Relaxed crystal structures

PdVTe2 (Pmna), relaxed in r2SCAN+rVV10:
{"group": "Pmna", "cell": {"a": 8.427, "b": 7.178, "c": 6.237}, "sites": [["Pd", "4h", 0, 0.1343, 0.1555], ["V", "4e", 0.2872, 0, 0], ["Te", "4g", 0.25, 0.3303, 0.25], ["Te", "4h", 0, 0.2189, 0.7304]]}

PdAlTe2 (P-3m1), relaxed in r2SCAN+rVV10:
{"group": "P-3m1", "cell": {"a": 4.14, "c": 14.988}, "sites": [["Pd", "2d", "1/3", "2/3", 0.057], ["Te", "2d", "2/3", "1/3", 0.1269], ["Al", "2d", "2/3", "1/3", 0.2997], ["Te", "2d", "1/3", "2/3", 0.381]]}

NiAlTe2 (P-3m1), relaxed in r2SCAN+rVV10:
{"group": "P-3m1", "cell": {"a": 4.025, "c": 14.727}, "sites": [["Ni", "2d", "1/3", "2/3", 0.0555], ["Te", "2d", "2/3", "1/3", 0.115], ["Al", "2d", "2/3", "1/3", 0.2919], ["Te", "2d", "1/3", "2/3", 0.3783]]}

PdAlTe2 (P-3m1), relaxed in r2SCAN+rVV10:
{"group": "P-3m1", "cell": {"a": 4.154, "c": 14.662}, "sites": [["Pd", "2d", "1/3", "2/3", 0.0489], ["Te", "2c", 0, 0, 0.1221], ["Al", "2c", 0, 0, 0.298], ["Te", "2d", "2/3", "1/3", 0.3803]]}

YPdTe2 (P-3m1), relaxed in r2SCAN+rVV10:
{"group": "P-3m1", "cell": {"a": 4.279, "c": 14.372}, "sites": [["Pd", "2d", "1/3", "2/3", 0.0523], ["Te", "2c", 0, 0, 0.1256], ["Y", "2d", "1/3", "2/3", 0.2687], ["Te", "2d", "2/3", "1/3", 0.3817]]}

CsSnTe2 (P4/nmm), relaxed in r2SCAN+rVV10:
{"group": "P4/nmm", "origin": 2, "cell": {"a": 4.594, "c": 14.115}, "sites": [["Sn", "2c", 0.25, 0.25, 0.1045], ["Te", "2c", 0.25, 0.25, 0.8858], ["Te", "2c", 0.25, 0.25, 0.3039], ["Cs", "2c", 0.25, 0.25, 0.5915]]}

PdInTe2 (P-3m1), relaxed in r2SCAN+rVV10:
{"group": "P-3m1", "cell": {"a": 4.252, "c": 15.101}, "sites": [["Pd", "2d", "1/3", "2/3", 0.0472], ["Te", "2c", 0, 0, 0.114], ["In", "2c", 0, 0, 0.298], ["Te", "2d", "2/3", "1/3", 0.3907]]}

MgAuTe2 (P-3m1), relaxed in r2SCAN+rVV10:
{"group": "P-3m1", "cell": {"a": 4.377, "c": 14.309}, "sites": [["Au", "2d", "1/3", "2/3", 0.055], ["Te", "2c", 0, 0, 0.1317], ["Mg", "2c", 0, 0, 0.3319], ["Te", "2d", "2/3", "1/3", 0.3957]]}

MgInTe2 (R-3m), relaxed in r2SCAN+rVV10:
{"group": "R-3m", "cell": {"a": 4.549, "c": 47.926}, "sites": [["In", "6c", 0, 0, 0.0291], ["Te", "6c", 0, 0, 0.388], ["Mg", "6c", 0, 0, 0.4522], ["Te", "6c", 0, 0, 0.1295]]}

BiAlTe2 (P-3m1), relaxed in r2SCAN+rVV10:
{"group": "P-3m1", "cell": {"a": 4.136, "c": 17.608}, "sites": [["Bi", "2d", "1/3", "2/3", 0.0594], ["Te", "2c", 0, 0, 0.1862], ["Al", "2c", 0, 0, 0.3314], ["Te", "2d", "2/3", "1/3", 0.4008]]}

PdAlTe2 (I-42d), relaxed in r2SCAN+rVV10:
{"group": "I-42d", "cell": {"a": 6.15, "c": 11.873}, "sites": [["Pd", "4a", 0, 0, 0], ["Al", "4b", 0, 0, 0.5], ["Te", "8d", 0.2473, 0.25, 0.125]]}

PdAlTe2 (R-3m), relaxed in r2SCAN+rVV10:
{"group": "R-3m", "cell": {"a": 4.303, "c": 38.307}, "sites": [["Pd", "6c", 0, 0, 0.3585], ["Al", "6c", 0, 0, 0.4261], ["Te", "6c", 0, 0, 0.7123], ["Te", "6c", 0, 0, 0.124]]}

PdAlTe2 (R-3m), relaxed in r2SCAN+rVV10:
{"group": "R-3m", "cell": {"a": 4.228, "c": 37.705}, "sites": [["Pd", "6c", 0, 0, 0.3541], ["Al", "6c", 0, 0, 0.4246], ["Te", "6c", 0, 0, 0.0466], ["Te", "6c", 0, 0, 0.7909]]}

PdAlTe2 (P2/m), relaxed in r2SCAN+rVV10:
{"group": "P2/m", "cell": {"a": 7.298, "b": 3.993, "c": 7.72, "beta": 112.91}, "sites": [["Pd", "2m", 0.1657, 0, 0.4316], ["Al", "2n", 0.3543, 0.5, 0.627], ["Te", "2m", 0.2464, 0, 0.8022], ["Te", "2n", 0.2499, 0.5, 0.2377]]}
